Relaxed point defects in Sr4Sn4O11 (P1)

Each is one defect in a periodic cell, named by the atoms that it adds and removes. Nearby atoms may have rearranged, and its site needn't be the most stable one. Unless it was free, the lattice is the bulk crystal's, which may come from another functional.

One interstitial Cu atom (CuO44Sn16Sr16, charge -1), loosely relaxed in r2SCAN:
77
Lattice="-5.5398 5.6351 -8.1771 0.382 11.3941 0.0381 11.4945 -0.0177 -0.0349" pbc="T T T"
Sr 3.274 8.585 -8.175
Sr -5.432 5.717 -8.073
O -2.937 5.943 -8.099
O 2.721 5.922 -8.122
O -4.926 8.697 -8.136
O 0.794 8.742 -8.074
Sr 6.21 11.318 -8.092
O -2.791 11.651 -8.074
O 3.009 11.747 -8.122
Sr -2.239 14.333 -8.057
O -4.746 14.384 -8.125
O 0.854 14.489 -8.123
Sr 3.362 14.406 -7.693
O 4.78 7.15 -6.489
O -1.181 9.93 -6.491
O 4.563 9.958 -6.538
O 4.887 15.755 -6.454
O -0.688 12.774 -6.377
O 5.043 12.801 -6.375
O -0.972 7.171 -6.34
O -0.985 15.665 -6.324
Sn 3.166 5.899 -6.151
Sn -2.592 5.879 -6.11
Sn 0.442 8.713 -6.112
Sn 6.091 8.686 -6.123
Sn -2.374 11.577 -6.096
Sn 3.363 11.557 -6.123
Sn 0.554 14.373 -6.064
Sn 6.368 14.381 -6.126
O 1.566 4.52 -5.903
O 7.313 4.564 -5.875
O 7.414 10.273 -5.851
O 7.582 7.368 -5.763
O 1.72 10.317 -5.823
O 1.953 7.447 -5.691
O 2.187 13.184 -5.705
O 7.953 13.162 -5.677
Sr -2.321 8.79 -4.558
O 5.512 3.055 -4.217
O 3.514 5.712 -4.169
O -1.896 11.239 -4.165
O -0.205 2.941 -4.063
O -2.138 5.851 -4.107
Sr 0.341 5.909 -4.116
Sr 5.944 5.91 -4.141
O 0.1 8.615 -4.054
O 5.59 8.619 -4.106
O 3.771 11.397 -4.14
Sr 0.491 11.678 -4.09
Sr 6.204 11.73 -4.099
Sr 3.104 3.214 -4.015
Sr 8.756 3.339 -4.026
Sr 3.113 8.941 -4.023
O 1.609 4.358 -2.293
O 7.292 4.983 -2.302
O 1.588 10.178 -2.262
O 7.312 10.308 -2.284
Sn 6.071 3.03 -2.092
Sn 3.048 6.044 -2.059
Sn 8.954 6.136 -2.051
Cu 8.338 8.615 -2.121
Sn 9.044 11.712 -2.119
Sn 0.141 3.023 -1.993
Sn 0.252 8.72 -1.964
Sn 5.9 8.804 -2.048
Sn 3.183 11.782 -2.049
O -0.498 6.871 -1.865
O -0.857 1.293 -1.8
O 4.56 1.496 -1.804
O 10.039 4.256 -1.775
O 4.409 4.417 -1.799
O 4.837 7.166 -1.727
O 10.016 9.738 -1.71
O 4.343 10.039 -1.741
Sr 3.18 3.04 -0.117
Sr 5.986 5.724 -0.054
Sr 5.716 0.116 -0.023

One interstitial Cu atom (CuO44Sn16Sr16, charge -3), loosely relaxed in r2SCAN:
77
Lattice="-5.5398 5.6351 -8.1771 0.382 11.3941 0.0381 11.4945 -0.0177 -0.0349" pbc="T T T"
O 2.926 11.48 -8.162
Sr 6.317 16.954 -8.168
O -3.067 6.015 -8.081
O 2.722 6.031 -8.103
Sr 3.319 8.555 -8.139
Sr -5.226 11.309 -8.089
Sr -2.253 14.271 -8.099
O 0.95 14.69 -8.133
O 0.782 8.662 -8.033
O -4.892 8.764 -8.021
Sr 0.332 11.204 -8
O -2.783 11.66 -8.02
O -4.724 14.41 -8.029
O 4.729 15.639 -6.553
O -1.223 9.932 -6.459
O -0.959 7.066 -6.442
O 4.856 7.054 -6.426
O 4.516 9.906 -6.411
O 5.027 12.722 -6.435
O -0.729 12.828 -6.356
O -1.081 15.605 -6.39
Sn 3.123 5.858 -6.154
Sn 3.322 11.55 -6.159
Sn -2.602 5.879 -6.082
Sn 0.351 8.651 -6.063
Sn 6.124 8.66 -6.061
Sn -2.431 11.551 -6.053
Sn 0.579 14.447 -6.14
Sn 6.308 14.367 -6.122
O 2.209 13.237 -5.943
O 7.291 4.561 -5.849
O 1.444 4.656 -5.838
O 1.65 10.325 -5.792
O 7.385 10.289 -5.743
O 7.677 7.41 -5.555
O 1.979 7.483 -5.606
O 7.863 13.12 -5.593
Sr 5.892 5.812 -4.311
O 5.378 3.072 -4.235
O 3.523 5.591 -4.206
O -0.057 2.917 -4.125
Sr -2.57 3.151 -4.096
Sr 2.965 3.189 -4.122
O -2.005 5.634 -4.112
O -0.183 8.608 -4.146
O 5.554 8.682 -4.086
O -1.902 11.379 -4.143
O 3.625 11.594 -4.121
Sr 0.454 11.721 -4.108
Sr 6.104 11.789 -4.117
Sr 0.415 5.992 -4.035
Sr 3.121 9.04 -3.989
Sr 8.923 8.95 -3.979
O 7.244 4.835 -2.357
O 7.282 10.497 -2.372
O 1.609 10.54 -2.291
O 1.521 4.597 -2.221
Sn 6.034 3.008 -2.111
Sn 9.132 5.777 -2.097
Sn 3.178 6.029 -2.064
Sn 9.068 11.745 -2.072
Sn 0.408 2.88 -1.977
Cu 7.043 6.855 -2.03
Sn 0.464 8.68 -2.035
Sn 6.016 8.973 -2.036
Sn 3.145 11.827 -1.983
O -0.898 1.36 -1.762
O 4.501 1.474 -1.789
O 10.139 4.065 -1.781
O 10.198 9.905 -1.753
O 4.316 10.022 -1.756
O 4.421 4.348 -1.704
O -0.831 7.002 -1.633
O 5.098 7.124 -1.623
Sr 5.782 0.19 -0.036
Sr 3.175 3.002 0
Sr 9.024 8.583 0.001

One interstitial Cu atom (CuO44Sn16Sr16, charge -2, atomic moments summing to 0.9 μB), loosely relaxed in r2SCAN:
77
Lattice="-5.5398 5.6351 -8.1771 0.382 11.3941 0.0381 11.4945 -0.0177 -0.0349" pbc="T T T"
Sr 3.232 8.594 -8.178
O -4.896 8.732 -8.153
Sr -5.415 5.668 -8.079
O -2.919 5.919 -8.114
O 2.681 5.933 -8.115
O 0.773 8.798 -8.071
Sr 6.231 11.334 -8.066
O -2.786 11.645 -8.057
O 2.952 11.759 -8.095
Sr -2.173 14.32 -8.108
O -4.707 14.363 -8.112
O 0.831 14.463 -8.052
Sr 3.324 14.393 -7.674
O 4.769 7.147 -6.556
O 4.564 9.972 -6.608
O -1.2 9.919 -6.477
O 4.879 15.748 -6.464
O -0.965 7.161 -6.363
O 5.028 12.813 -6.383
O -0.696 12.749 -6.332
O -1.004 15.642 -6.306
Sn 3.162 5.9 -6.162
Sn 6.076 8.685 -6.163
Sn -2.59 5.868 -6.127
Sn 0.431 8.715 -6.108
Sn 3.352 11.546 -6.119
Sn -2.384 11.566 -6.073
Sn 6.369 14.377 -6.128
Sn 0.548 14.359 -6.029
O 1.578 4.508 -5.867
O 7.299 4.57 -5.869
O 7.574 7.36 -5.815
O 1.72 10.299 -5.793
O 7.402 10.27 -5.847
O 1.947 7.449 -5.689
O 7.935 13.143 -5.638
O 2.18 13.167 -5.641
Sr -2.35 8.754 -4.567
O 5.516 3.062 -4.218
O 3.534 5.734 -4.183
Sr 5.95 5.934 -4.156
O 5.549 8.617 -4.188
O 3.804 11.355 -4.16
O -2.143 5.862 -4.131
Sr 0.337 5.913 -4.125
O 0.073 8.609 -4.053
O -1.92 11.195 -4.141
Sr 0.477 11.651 -4.062
Sr 6.208 11.726 -4.089
O -0.243 2.94 -4.049
Sr 3.118 3.226 -4.02
Sr 8.732 3.362 -4.019
Sr 3.121 8.915 -3.998
O 1.61 4.319 -2.327
O 7.274 5.028 -2.307
O 1.626 10.121 -2.256
O 7.328 10.484 -2.231
Sn 6.069 3.051 -2.09
Sn 3.019 6.047 -2.064
Cu 8.41 8.668 -2.11
Sn 5.976 8.763 -2.099
Sn 3.208 11.768 -2.073
Sn 9.053 11.767 -2.112
Sn 0.121 3.035 -1.988
Sn 8.962 6.17 -2.041
Sn 0.257 8.698 -1.956
O -0.422 6.831 -1.862
O 4.558 1.531 -1.803
O 10.006 4.241 -1.776
O 4.399 4.427 -1.81
O 4.423 10.063 -1.76
O -0.331 12.636 -1.771
O 4.717 7.226 -1.701
O 10.063 9.778 -1.654
Sr 5.699 0.058 -0.076
Sr 3.195 3.03 -0.121
Sr 5.947 5.771 -0.072

One interstitial Cu atom (CuO44Sn16Sr16, atomic moments summing to 0.9 μB), loosely relaxed in r2SCAN:
77
Lattice="-5.5398 5.6351 -8.1771 0.382 11.3941 0.0381 11.4945 -0.0177 -0.0349" pbc="T T T"
Sr 3.297 8.6 -8.153
Sr -5.438 5.726 -8.076
O 2.756 5.91 -8.147
O -2.927 5.96 -8.106
O -4.957 8.678 -8.146
O 0.803 8.742 -8.134
Sr 6.21 11.342 -8.089
O -2.78 11.652 -8.073
O 3.021 11.735 -8.127
Sr -2.254 14.348 -8.063
O -4.776 14.38 -8.121
O 0.86 14.462 -8.129
Sr 3.38 14.399 -7.692
O 4.786 7.148 -6.469
O -1.161 9.948 -6.471
O 4.583 9.975 -6.524
O -0.701 12.786 -6.356
O 4.885 15.743 -6.403
O -0.967 7.182 -6.348
O 5.037 12.817 -6.325
O -0.975 15.672 -6.327
Sn 3.172 5.897 -6.153
Sn -2.589 5.883 -6.114
Sn 0.442 8.713 -6.141
Sn 6.099 8.688 -6.122
Sn -2.379 11.583 -6.09
Sn 3.36 11.556 -6.119
Sn 0.56 14.377 -6.068
Sn 6.375 14.385 -6.107
O 1.574 4.525 -5.92
O 7.315 4.566 -5.888
O 1.718 10.31 -5.86
O 7.435 10.265 -5.87
O 7.595 7.378 -5.769
O 1.956 7.453 -5.751
O 2.181 13.179 -5.715
O 7.938 13.156 -5.677
Sr -2.31 8.8 -4.544
O 3.509 5.73 -4.163
O -0.191 2.942 -4.065
O 5.583 3.057 -4.149
Sr 8.777 3.316 -4.059
O -2.154 5.842 -4.106
Sr 0.337 5.909 -4.119
Sr 5.955 5.923 -4.138
O 0.128 8.626 -4.064
O 5.607 8.646 -4.102
O -1.939 11.285 -4.127
O 3.741 11.39 -4.13
Sr 0.48 11.662 -4.097
Sr 6.189 11.69 -4.108
Sr 3.112 3.215 -4.03
Sr 3.11 8.927 -4.035
O 1.615 4.348 -2.288
O 7.287 4.839 -2.3
O 7.337 10.298 -2.279
O 1.593 10.191 -2.243
Sn 6.01 3.076 -2.066
Sn 3.036 6.048 -2.056
Cu 8.332 8.572 -2.118
Sn 9.01 11.715 -2.099
Sn 0.135 3.016 -2.002
Sn 8.95 6.086 -2.05
Sn 0.247 8.729 -1.968
Sn 5.9 8.803 -2.044
Sn 3.184 11.78 -2.048
O -0.525 6.885 -1.872
O -0.919 1.295 -1.813
O 4.608 1.514 -1.828
O 10.037 4.252 -1.785
O 4.406 4.414 -1.784
O 4.841 7.157 -1.75
O 9.99 9.741 -1.747
O 4.372 10.066 -1.726
Sr 3.137 3.059 -0.092
Sr 5.721 0.101 -0.02
Sr 5.982 5.764 -0.026

One interstitial Cu atom (CuO44Sn16Sr16, charge +2, atomic moments summing to 0.7 μB), loosely relaxed in r2SCAN:
77
Lattice="-5.5398 5.6351 -8.1771 0.382 11.3941 0.0381 11.4945 -0.0177 -0.0349" pbc="T T T"
Sr 5.863 5.724 -8.197
O -3.101 5.979 -8.127
O 2.732 6.014 -8.136
Sr 3.346 8.628 -8.096
O -4.986 8.685 -8.083
O 0.808 8.718 -8.137
Sr 0.362 11.355 -8.105
Sr 6.194 11.364 -8.083
O 2.909 11.546 -8.113
Sr -2.402 14.34 -8.14
O -4.92 14.472 -8.126
Sr 3.388 14.431 -8.028
O -0.993 7.133 -6.533
O -1.03 15.642 -6.462
O -1.253 9.984 -6.382
O 4.946 12.814 -6.355
O 4.782 7.107 -6.335
O 4.542 9.962 -6.332
O -0.757 12.791 -6.339
O 4.743 15.69 -6.347
Sn -2.449 11.616 -6.158
Sn 0.53 14.379 -6.153
O 1.539 4.524 -6.065
Sn -2.613 5.912 -6.124
Sn 3.12 5.897 -6.135
Sn 0.312 8.656 -6.116
Sn 6.112 8.665 -6.106
Sn 3.265 11.542 -6.097
Sn 6.302 14.412 -6.113
O -3.565 13.263 -5.969
O 7.239 4.62 -5.855
O 7.356 10.377 -5.92
O 2.111 13.17 -5.851
O 1.62 10.266 -5.809
O 1.872 7.423 -5.668
O 7.683 7.471 -5.63
Sr -2.665 3.153 -4.213
O -2.006 5.736 -4.154
Sr 0.574 5.659 -4.156
O 5.633 2.884 -4.108
O -0.104 3.031 -4.102
Sr 3.104 3.053 -4.148
O 3.42 5.671 -4.09
Sr 5.944 5.869 -4.125
O -0.225 8.677 -4.103
Sr 8.723 9.217 -4.149
Sr 0.325 11.644 -4.127
O 3.56 11.569 -4.062
Sr 6.031 11.646 -4.134
O -2.203 11.677 -4.09
O 5.756 8.695 -4.041
Sr 3.113 8.903 -4.024
Cu -1.27 7.279 -3.1
O 7.408 4.42 -2.409
O 1.725 4.399 -2.252
O 1.888 7.428 -2.312
O 1.531 10.342 -2.294
O 7.295 10.316 -2.284
Sn 0.252 2.949 -1.996
Sn 6.007 2.902 -2.025
Sn 8.815 5.781 -1.952
Sn 3.195 5.85 -2.037
Sn 0.275 8.793 -1.972
Sn 5.906 8.838 -2.009
Sn 3.095 11.743 -1.989
Sn 8.883 11.776 -2.008
O 4.479 1.509 -1.815
O 10.214 1.578 -1.81
O 4.844 7.117 -1.836
O 4.566 4.353 -1.736
O 4.337 10.065 -1.743
O 10.128 10.121 -1.75
O 10.327 4.429 -1.64
Sr 5.69 0.073 -0.02
Sr 3.11 3.025 -0.014
O 2.787 5.968 -0.022
O 6.433 8.725 -0.047

One interstitial Na atom (NaO44Sn16Sr16, charge +1), loosely relaxed in r2SCAN:
77
Lattice="-5.5398 5.6351 -8.1771 0.382 11.3941 0.0381 11.4945 -0.0177 -0.0349" pbc="T T T"
O 0.639 8.728 -8.166
Sr 5.919 11.632 -8.158
O -2.867 5.725 -8.066
Sr -5.499 5.788 -8.133
O 2.816 5.988 -8.131
Sr -2.092 8.008 -8.097
Sr 3.14 8.693 -8.096
Sr 0.32 11.455 -8.059
O 2.923 11.733 -8.075
O -4.829 14.347 -8.106
O 0.895 14.287 -8.101
Sr -2.319 14.543 -8.123
Sr 3.481 14.47 -8.142
Sr 0.707 16.954 -8.112
O -2.567 12.065 -8.046
O -1.315 9.861 -6.496
O 4.582 9.959 -6.529
O 4.859 7.149 -6.351
O 4.815 15.712 -6.414
O -0.825 6.979 -6.313
O 4.955 12.869 -6.328
Sn 6.19 8.719 -6.202
O -0.996 15.55 -6.242
Sn 3.173 5.905 -6.148
Sn 0.363 8.713 -6.081
O 7.381 10.405 -6.121
Sn -2.382 11.644 -6.051
Sn 3.325 11.586 -6.092
O -0.616 12.722 -6.076
Sn 6.312 14.384 -6.053
Sn -2.583 5.797 -6.041
Sn 0.614 14.353 -6.024
O 1.537 4.585 -5.943
O 7.257 4.556 -5.854
O 1.662 10.303 -5.872
O -3.701 7.494 -5.837
O 1.987 7.523 -5.805
O 7.862 13.156 -5.554
O 2.154 13.145 -5.539
Sr 6.002 5.961 -4.19
Sr 3.335 8.871 -4.177
O 3.835 11.289 -4.157
O 5.458 2.99 -4.054
Sr 2.97 3.31 -4.052
O -2.229 5.756 -4.055
O 3.521 5.766 -4.149
Sr 0.244 5.948 -4.137
O 5.948 8.717 -4.12
Sr -2.518 8.851 -4.065
O -2.024 11.277 -4.1
Sr 6.264 11.592 -4.077
Sr -2.658 3.229 -4.025
O -0.043 3.15 -3.986
O 0 8.649 -4.047
Sr 0.445 11.637 -3.999
O 7.254 4.425 -2.324
O 1.84 10.048 -2.304
O 7.597 10.052 -2.158
O 1.378 4.744 -2.13
Sn 3.076 6.229 -2.103
Sn 3.307 11.644 -2.147
Sn 9.022 11.771 -2.069
Sn 5.756 3.146 -2.036
Sn 8.666 6.084 -2.039
O 5.082 6.984 -1.977
Sn 6.132 8.688 -2.021
Sn 0.299 8.818 -1.989
O -0.943 1.498 -1.886
Sn 0.045 3.229 -1.948
O 4.884 1.346 -1.794
O -1.018 7.314 -1.79
O 4.602 10 -1.771
O 4.087 4.302 -1.667
O 10.392 10.211 -1.676
O 9.975 4.437 -1.631
Na 2.252 4.496 -0.095
O 0.725 2.894 -0.028

One interstitial Na atom (NaO44Sn16Sr16, charge -1), loosely relaxed in r2SCAN:
77
Lattice="-5.5398 5.6351 -8.1771 0.382 11.3941 0.0381 11.4945 -0.0177 -0.0349" pbc="T T T"
Sr -2.434 8.85 -8.171
Sr 3.79 13.719 -8.167
O -3.103 5.938 -8.075
O -5.101 8.463 -8.071
Sr -5.249 11.174 -8.147
O 3.035 11.457 -8.068
O -2.716 11.715 -8.141
Sr -2.431 14.44 -8.141
Sr 5.821 5.795 -7.995
O 3.131 6.438 -8.028
O 0.692 8.662 -8.006
O 4.589 15.594 -6.62
O -1.026 15.636 -6.51
O -1.074 7.203 -6.357
O 4.578 9.854 -6.368
O -1.091 10.073 -6.425
O 5.115 12.655 -6.423
O -0.663 12.853 -6.367
O 1.337 4.798 -6.271
Sn -2.372 11.635 -6.17
Sn 0.63 14.443 -6.21
Sn 6.255 14.411 -6.168
Sn -2.651 5.887 -6.095
Sn 3.118 5.926 -6.067
Sn 3.366 11.489 -6.052
Sn 6.156 8.629 -6.042
Sn 0.36 8.686 -6.016
O 7.501 10.25 -6.042
O 7.196 4.593 -5.9
O 4.862 7.054 -5.878
O 1.761 10.228 -5.759
O -3.59 13.236 -5.823
O 2.246 13.208 -5.832
O 7.657 7.395 -5.508
O 1.868 7.43 -5.429
O 5.461 3.053 -4.252
Sr 0.44 11.663 -4.259
O 0.011 3.068 -4.151
Sr -2.647 3.186 -4.194
O 3.361 5.384 -4.165
O -2.07 5.561 -4.178
O -2.056 11.485 -4.19
Sr 6.25 11.682 -4.197
Sr 0.351 5.824 -4.054
Sr 3.373 8.9 -4.073
Sr 8.856 9.037 -4.069
O 3.778 11.498 -4.08
Sr 5.878 5.701 -3.981
O -0.198 8.72 -4.034
O 5.962 9.07 -4.02
Sr 3.059 2.998 -3.938
O 1.808 9.887 -2.351
O 7.401 4.522 -2.307
Sn 8.857 5.986 -2.246
Sn 5.967 2.896 -2.074
Sn 3.089 6.031 -2.109
O 7.292 10.54 -2.11
Sn 9.114 11.945 -2.127
Sn 0.196 2.92 -2.027
O 1.67 4.275 -2.041
O 4.99 7.252 -2.031
Sn 0.173 8.834 -2.025
Sn 6.01 8.969 -1.984
Sn 2.993 11.753 -2.009
O -0.295 12.525 -1.992
O 4.092 1.767 -1.757
O 10.176 4.243 -1.816
O 4.541 4.535 -1.78
O -0.545 6.984 -1.771
O 9.983 9.916 -1.72
O 4.44 10.18 -1.597
Sr 5.392 0.384 -0.08
Sr 5.976 5.776 -0.072
O 6.679 8.574 -0.07
Na 8.171 10.274 -0.104
Sr 8.694 3.253 -0.028
O 0.636 8.864 0.009

One interstitial Na atom (NaO44Sn16Sr16, atomic moments summing to 0.8 μB), loosely relaxed in r2SCAN:
77
Lattice="-5.5398 5.6351 -8.1771 0.382 11.3941 0.0381 11.4945 -0.0177 -0.0349" pbc="T T T"
Sr 3.191 8.868 -8.173
Sr 3.805 13.718 -8.155
O -3.065 5.986 -8.08
O 3.144 6.403 -8.065
O -5.108 8.468 -8.081
O 0.699 8.62 -8.072
Sr -5.241 11.198 -8.148
O 3.05 11.452 -8.074
O -2.705 11.72 -8.138
Sr -2.44 14.43 -8.123
Sr 5.822 5.791 -8.03
O 4.6 15.577 -6.572
O -1.016 15.644 -6.511
O -1.082 10.072 -6.439
O 5.108 12.666 -6.39
O 1.355 4.786 -6.257
O -1.071 7.215 -6.346
O 4.589 9.869 -6.342
O -0.677 12.857 -6.326
Sn -2.377 11.624 -6.161
Sn 0.63 14.44 -6.197
Sn -2.648 5.887 -6.093
Sn 3.13 5.92 -6.077
Sn 3.359 11.488 -6.054
Sn 6.266 14.407 -6.144
Sn 6.16 8.63 -6.05
Sn 0.363 8.686 -6.045
O 7.511 10.236 -6.048
O 7.199 4.587 -5.914
O 4.859 7.059 -5.918
O 1.747 10.228 -5.805
O -3.592 13.226 -5.824
O 2.241 13.201 -5.845
O 1.88 7.436 -5.487
O 7.645 7.381 -5.509
O 5.518 3.011 -4.185
Sr -2.62 3.167 -4.206
O 3.391 5.413 -4.159
O -2.076 5.559 -4.176
O -2.089 11.473 -4.164
Sr 0.422 11.637 -4.238
Sr 6.228 11.656 -4.202
O 0.033 3.083 -4.144
Sr 0.349 5.84 -4.065
Sr 3.347 8.902 -4.07
Sr 8.877 9.003 -4.084
O 3.74 11.488 -4.073
Sr 3.061 3.019 -3.988
Sr 5.909 5.756 -3.999
O -0.161 8.741 -4.042
O 5.966 9.046 -4.013
O 7.4 4.441 -2.32
O 1.762 9.979 -2.344
Sn 8.865 5.949 -2.229
Sn 5.929 2.981 -2.053
Sn 3.086 6.044 -2.106
O 7.259 10.561 -2.084
Sn 9.048 11.932 -2.118
Sn 0.198 2.936 -2.029
O 1.688 4.276 -2.046
O 4.984 7.242 -2.024
Sn 0.164 8.85 -2.024
Sn 5.996 8.965 -1.981
Sn 3.022 11.756 -2.014
O -0.391 12.583 -2.011
O 4.231 1.737 -1.811
O 10.18 4.259 -1.805
O 4.546 4.539 -1.757
O -0.591 7.008 -1.782
O 9.964 9.936 -1.724
O 4.417 10.167 -1.6
Sr 5.386 0.343 -0.051
O 6.658 8.566 -0.067
Na 8.155 10.246 -0.094
Sr 3.096 3.197 -0.001
Sr 5.975 5.821 -0.039
O 0.62 8.849 0.011

One interstitial Fe atom (FeO44Sn16Sr16, charge +2), loosely relaxed in r2SCAN:
77
Lattice="-5.5398 5.6351 -8.1771 0.382 11.3941 0.0381 11.4945 -0.0177 -0.0349" pbc="T T T"
Sr 0.222 5.79 -8.159
O -3.025 5.901 -8.16
Sr 5.889 5.902 -8.173
O -5.085 8.52 -8.166
Sr -2.539 8.643 -8.151
O 0.739 8.676 -8.159
O 2.973 5.967 -8.058
Sr 6.191 11.581 -8.053
O 2.759 11.763 -8.095
O 0.93 14.04 -8.072
O -5.19 14.404 -8.143
Sr 0.259 11.425 -7.971
Sr 3.665 14.826 -7.935
O 4.513 10.051 -6.552
O -0.931 15.658 -6.522
O -0.985 7.105 -6.389
O -1.273 9.905 -6.367
Sn -2.618 5.86 -6.166
O 4.729 7.193 -6.228
Sn 6.063 8.738 -6.162
O 4.865 12.924 -6.229
Sn 0.301 8.686 -6.091
Sn -2.47 11.532 -6.138
Sn 3.22 11.592 -6.094
O -0.811 12.784 -6.093
O -3.61 13.182 -6.141
Sn 0.576 14.356 -6.073
Sn 6.311 14.387 -6.073
O 4.482 4.41 -6.035
O 1.581 4.528 -6.045
O 7.267 4.54 -5.985
Sn 3.095 5.948 -6.044
O 7.33 10.336 -5.99
O 7.605 7.413 -5.78
O 1.575 10.284 -5.831
O 1.809 7.443 -5.702
O 2.012 13.083 -5.461
Sr -2.665 2.987 -4.294
Sr 5.903 5.895 -4.252
O -2.198 5.581 -4.209
Sr 0.294 5.845 -4.185
Sr 3.169 3.073 -4.135
O -0.147 3.236 -4.067
Sr 3.185 8.84 -4.107
Sr 8.836 8.846 -4.117
O 5.751 8.851 -4.122
O -2.309 11.443 -4.113
O 3.687 11.359 -4.112
Sr 6.093 11.531 -4.061
O 5.865 2.794 -4.047
O 3.301 5.878 -4.023
O -0.165 8.675 -4.009
Sr 0.28 11.579 -4.034
Sn 8.865 5.776 -2.261
O 7.765 4.008 -2.249
O 1.953 4.133 -2.188
O 1.905 9.992 -2.215
O 1.202 6.962 -2.085
Sn 5.842 8.662 -2.067
Sn 3.177 11.74 -2.078
Sn 0.181 3.105 -2.045
Sn 5.94 3.129 -2.015
O 4.863 4.832 -1.977
Sn 3.036 5.898 -2.013
Sn 0.316 8.806 -2.032
Sn 8.886 11.664 -2.04
O -1.299 1.702 -1.946
O 4.046 7.657 -1.889
O 7.778 9.568 -1.945
O 4.426 1.807 -1.837
O 10.486 10.312 -1.801
O -1.007 4.723 -1.655
O 4.829 10.384 -1.74
Fe 7.774 7.571 -1.138
Sr 8.846 3.052 -0.062
O 2.88 5.763 -0.001
Sr 3.064 8.934 0.012

One interstitial Fe atom (FeO44Sn16Sr16, charge +4), loosely relaxed in r2SCAN:
77
Lattice="-5.5398 5.6351 -8.1771 0.382 11.3941 0.0381 11.4945 -0.0177 -0.0349" pbc="T T T"
Sr -2.647 8.673 -8.161
O 2.861 11.953 -8.154
Sr 3.114 8.643 -8.13
Sr 0.227 11.462 -8.119
Sr -2.568 14.305 -8.083
O 1.144 14.401 -8.118
O 6.136 14.542 -8.073
O 3.116 5.692 -7.995
Sr 0.382 5.766 -7.992
Sr 5.933 5.887 -8.007
Sr 6.13 11.644 -8.036
Sr 3.562 14.611 -7.527
O -0.984 15.679 -6.694
O 4.472 10.056 -6.501
O -1.259 9.927 -6.446
O -0.845 12.837 -6.305
Sn -2.635 5.799 -6.186
O -1.034 7.101 -6.209
O 4.708 7.151 -6.19
Sn 6.02 8.712 -6.174
Sn -2.482 11.52 -6.16
O 1.861 7.505 -6.075
Sn 0.269 8.685 -6.145
O 1.564 10.307 -6.106
Sn 3.197 11.593 -6.134
O 4.879 12.858 -6.1
O -3.706 13.115 -6.125
Sn 0.509 14.418 -6.126
O 7.199 4.561 -6.008
Sn 3.083 5.916 -5.984
O 7.362 10.245 -6.048
Sn 6.276 14.393 -5.98
O 1.475 4.612 -5.848
O 7.561 7.343 -5.823
O 2.029 13.16 -5.675
O 4.396 4.336 -5.628
O -2.185 5.357 -4.251
Sr -2.524 8.79 -4.279
Sr 0.358 11.637 -4.251
Sr 5.828 5.963 -4.219
Sr 3.073 8.787 -4.158
O 5.637 8.877 -4.164
O -2.253 11.453 -4.163
Sr 6.061 11.479 -4.209
Sr 0.272 5.964 -4.054
Sr -2.391 14.208 -4.11
O -0.138 2.952 -4.044
Sr 2.943 3.004 -4.026
O 3.073 6.217 -3.978
O 0.057 8.735 -4.042
O 3.38 11.486 -3.995
O 6.399 13.979 -3.927
Sn 8.712 5.681 -2.388
O 7.562 4.021 -2.151
O 1.741 4.206 -2.194
Sn 5.723 3.1 -2.056
O 4.676 4.793 -2.09
Sn 5.967 8.637 -2.11
O 4.026 1.879 -1.989
Sn -0.091 3.241 -2.005
Sn 2.94 5.969 -2.001
Sn 0.204 8.986 -1.962
O 2.173 9.851 -2.031
O -0.34 10.932 -1.99
Sn 3.472 11.41 -1.953
Sn 9.147 11.382 -1.982
O 9.798 1.999 -1.937
O 1.173 7.152 -1.928
O 9.381 8.947 -1.872
O 4.255 7.587 -1.765
O 5.25 10.516 -1.838
O 10.448 4.934 -1.732
Fe 7.977 7.614 -1.3
O 2.513 0.424 -0.084
O 6.047 2.854 -0.095
O 0.366 2.87 -0.024
O 2.837 5.825 -0.011

One interstitial Fe atom (FeO44Sn16Sr16, atomic moments summing to 2 μB), loosely relaxed in r2SCAN:
77
Lattice="-5.5398 5.6351 -8.1771 0.382 11.3941 0.0381 11.4945 -0.0177 -0.0349" pbc="T T T"
O -4.88 8.68 -8.156
Sr -5.471 5.75 -8.138
O 2.726 5.872 -8.134
O -2.948 5.98 -8.117
O 0.668 8.664 -8.14
Sr 3.192 8.73 -8.13
Sr -5.247 11.419 -8.075
O -2.682 11.517 -8.065
O 2.722 11.64 -8.064
Sr -2.198 14.282 -8.114
O 1.021 14.349 -8.06
Sr 0.098 11.172 -8.036
Sr 3.516 14.614 -7.96
O 4.745 7.204 -6.565
O 4.599 10.06 -6.591
O -0.911 7.048 -6.375
O 4.924 12.905 -6.421
O -0.949 15.633 -6.436
O 4.913 15.797 -6.404
O -1.27 9.853 -6.282
O -0.759 12.776 -6.282
Sn 6.103 8.692 -6.179
Sn -2.585 5.868 -6.12
Sn 3.18 5.921 -6.138
Sn 0.344 8.629 -6.064
Sn -2.441 11.538 -6.055
Sn 3.282 11.581 -6.121
Sn 0.603 14.358 -6.056
Sn 6.344 14.408 -6.138
O 1.625 4.521 -5.87
O 7.312 4.557 -5.872
O 1.644 10.228 -5.842
O 7.399 10.279 -5.832
O -3.636 13.142 -5.796
O 1.923 7.434 -5.709
O 7.654 7.417 -5.669
O 2.101 13.113 -5.529
Sr -2.7 3.135 -4.172
O 3.605 5.755 -4.16
O 5.532 8.692 -4.223
Sr 6.115 11.725 -4.202
O 5.613 2.937 -4.133
O -0.205 3.016 -4.056
Sr 3.105 3.233 -4.068
O -2.093 5.629 -4.15
Sr 0.361 5.887 -4.128
Sr 3.1 8.923 -4.075
O 3.721 11.351 -4.147
O -2.056 11.495 -4.067
Sr 0.412 11.652 -4.068
Sr 6.045 5.915 -4.04
O -0.015 8.595 -4.025
Sr 8.936 8.96 -4.04
O 7.387 4.37 -2.36
O 7.286 10.545 -2.391
O 1.605 4.4 -2.328
Sn 6.03 8.887 -2.256
O 1.66 10.169 -2.307
Sn 9.01 5.909 -2.199
Sn 5.942 3.002 -2.062
Sn 3.087 6.061 -2.074
Sn 3.205 11.73 -2.075
Sn 0.166 3.037 -2.007
Sn 0.243 8.78 -1.983
Sn 8.921 11.825 -2.043
O 4.685 1.434 -1.878
O -0.949 1.376 -1.836
O 4.378 4.325 -1.809
O -0.638 6.983 -1.838
O 10.142 10.006 -1.773
O 10.137 4.311 -1.651
O 4.903 7.11 -1.684
O 4.444 10.039 -1.728
Fe 7.358 7.283 -1.094
Sr 5.704 0.014 -0.034
Sr 3.133 2.982 -0.005
O 0.765 8.778 0.024
